Relaxed surfaces of Zr3SiC2 (P63/mmc)

Miller indices refer to the conventional cell with roughly a = 3.4 Å, c = 18.8 Å. A slab's termination, or an adsorbate's site, needn't be the most stable one. Unless it was free, the lattice is the bulk crystal's, which may come from another functional.

A (0001) slab (8 C, 4 Si and 12 Zr atoms), relaxed in r2SCAN with the first 10 atoms held:
24
Lattice="3.3449 0 0 0 5.7935 0 0 0 31.7466" pbc="T T F"
Zr 0 0 12.211
Zr 1.672 2.897 12.211
C 1.672 0.966 13.612
C 0 3.862 13.612
Zr 0 1.931 14.825
Zr 1.672 4.828 14.825
Si 0 0 16.922
Si 1.672 2.897 16.922
Zr 0 1.931 19.019
Zr 1.672 4.828 19.019
Si 1.672 4.234 7.428
Si 0 0.004 7.502
Zr 1.672 0.909 9.564
Zr 0 3.883 9.651
C 0 1.925 10.768
C 1.672 4.84 10.851
C 1.672 0.966 20.22
C 0 3.863 20.22
Zr 0 0 21.615
Zr 1.672 2.897 21.614
C 0 1.931 23.057
C 1.672 4.828 23.057
Zr 1.672 0.966 24.192
Zr 0 3.862 24.191

A (20-21) slab (32 C, 16 Si and 48 Zr atoms), relaxed in r2SCAN with the first 60 atoms held:
96
Lattice="3.3449 0 0 1.6724 37.7986 0 0 0 30.4839" pbc="T T F"
C 3.345 10.495 11.819
Si 1.672 23.263 11.832
Zr 3.345 34.822 11.752
C 1.672 1.027 12.06
Zr 1.672 27.96 12.193
C 3.345 17.096 12.327
C 1.672 7.628 12.567
Zr 3.345 21.098 12.634
Si 1.672 32.658 12.554
Zr 1.672 11.63 12.875
Zr 1.672 37.355 12.915
Zr 3.345 25.28 12.956
Zr 1.672 15.812 13.197
Si 3.345 4.253 13.276
C 3.345 29.283 13.263
C 1.672 19.815 13.504
Zr 3.345 8.95 13.638
C 3.345 35.884 13.771
Si 3.345 13.647 13.999
C 1.672 26.416 14.012
Zr 1.672 2.088 14.079
Zr 1.672 30.419 14.319
Zr 1.672 6.27 14.4
Zr 3.345 18.344 14.36
Zr 1.672 34.6 14.641
C 1.672 10.273 14.708
Si 3.345 23.041 14.721
C 3.345 0.805 14.948
Zr 3.345 27.738 15.082
C 1.672 16.874 15.215
Si 3.345 32.436 15.443
C 3.345 7.406 15.456
Zr 1.672 20.876 15.523
Zr 3.345 11.408 15.763
Zr 1.672 25.058 15.844
Zr 3.345 37.133 15.804
Zr 3.345 15.59 16.085
Si 1.672 4.031 16.165
C 1.672 29.061 16.152
C 3.345 19.593 16.392
Zr 1.672 8.728 16.526
C 1.672 35.662 16.659
Si 1.672 13.425 16.887
C 3.345 26.194 16.9
Zr 3.345 1.866 16.967
Zr 1.672 18.122 17.248
Zr 3.345 30.197 17.207
Zr 3.345 6.048 17.288
Zr 3.345 34.378 17.529
C 3.345 10.051 17.596
Si 1.672 22.819 17.609
C 1.672 0.583 17.837
Zr 1.672 27.516 17.97
C 3.345 16.652 18.103
C 1.672 7.184 18.344
Si 1.672 32.214 18.331
Zr 3.345 20.654 18.411
Zr 1.672 11.186 18.652
Zr 3.345 24.836 18.732
Zr 1.672 36.911 18.692
Zr 1.672 2.381 8.407
Si 3.345 4.627 8.384
Zr 1.672 6.843 8.749
C 3.345 1.147 9.167
C 3.345 7.947 9.688
Zr 1.672 21.191 9.889
Si 3.345 23.383 9.981
Si 1.672 4.488 10.196
Zr 1.672 25.555 10.199
Zr 3.345 37.567 10.163
C 3.345 19.921 10.608
Zr 1.672 9.159 10.879
C 1.672 36.096 10.893
C 3.345 26.736 11.086
Zr 3.345 2.363 11.193
Zr 3.345 6.438 11.506
Zr 1.672 18.547 11.594
Zr 1.672 15.314 18.969
C 3.345 28.852 19.058
Zr 3.345 8.504 19.289
C 1.672 19.383 19.263
C 3.345 35.4 19.603
C 1.672 25.993 19.782
Si 3.345 13.171 19.946
Zr 3.345 17.906 20.003
Zr 1.672 30.07 20.073
Zr 1.672 34.074 20.354
C 1.672 9.715 20.48
Zr 3.345 27.343 20.725
C 1.672 16.531 20.993
Zr 3.345 10.827 21.413
Si 3.345 32.033 21.537
Zr 3.345 15.286 21.744
Si 1.672 13.044 21.765
C 1.672 28.632 21.955
Zr 3.345 29.701 22.826

A (10-11) slab (16 C, 8 Si and 24 Zr atoms), relaxed in r2SCAN with the first 26 atoms held:
48
Lattice="3.3449 0 0 1.6724 19.0651 0 0 0 29.4742" pbc="T T F"
C 1.672 0.651 11.769
Si 1.672 13.529 11.795
C 3.345 10.11 12.246
Zr 1.672 18.185 12.51
C 1.672 7.194 12.775
Si 3.345 3.776 13.226
C 3.345 16.654 13.252
Zr 1.672 11.162 13.385
Zr 1.672 1.556 13.862
Zr 3.345 8.432 13.942
Zr 1.672 15.308 14.022
Zr 1.672 5.702 14.499
C 3.345 0.211 14.632
Si 3.345 13.088 14.658
C 1.672 9.67 15.109
Zr 3.345 17.745 15.374
C 3.345 6.754 15.638
Si 1.672 3.336 16.089
C 1.672 16.213 16.115
Zr 3.345 10.722 16.248
Zr 3.345 1.116 16.725
Zr 1.672 7.992 16.805
Zr 3.345 14.868 16.885
Zr 3.345 5.262 17.362
Si 1.672 12.648 17.521
C 3.345 18.836 17.495
Zr 1.672 2.291 8.228
Si 3.345 4.531 8.374
C 3.345 1.003 8.893
Zr 1.673 6.712 8.906
Zr 3.345 18.617 9.78
C 3.345 7.735 9.93
Si 1.672 4.254 10.174
C 1.672 17.1 10.4
Zr 3.345 2.053 11.007
Zr 1.673 8.87 11.209
Zr 3.345 15.776 11.17
Zr 3.344 6.096 11.626
C 3.345 9.241 17.992
Zr 1.672 17.276 18.144
C 1.673 6.337 18.497
C 3.345 15.714 19.006
Zr 1.673 10.38 19.097
Zr 3.345 7.61 19.539
Zr 1.672 14.356 19.673
Si 3.345 12.229 20.706
C 1.672 8.803 20.864
Zr 3.345 9.805 21.812
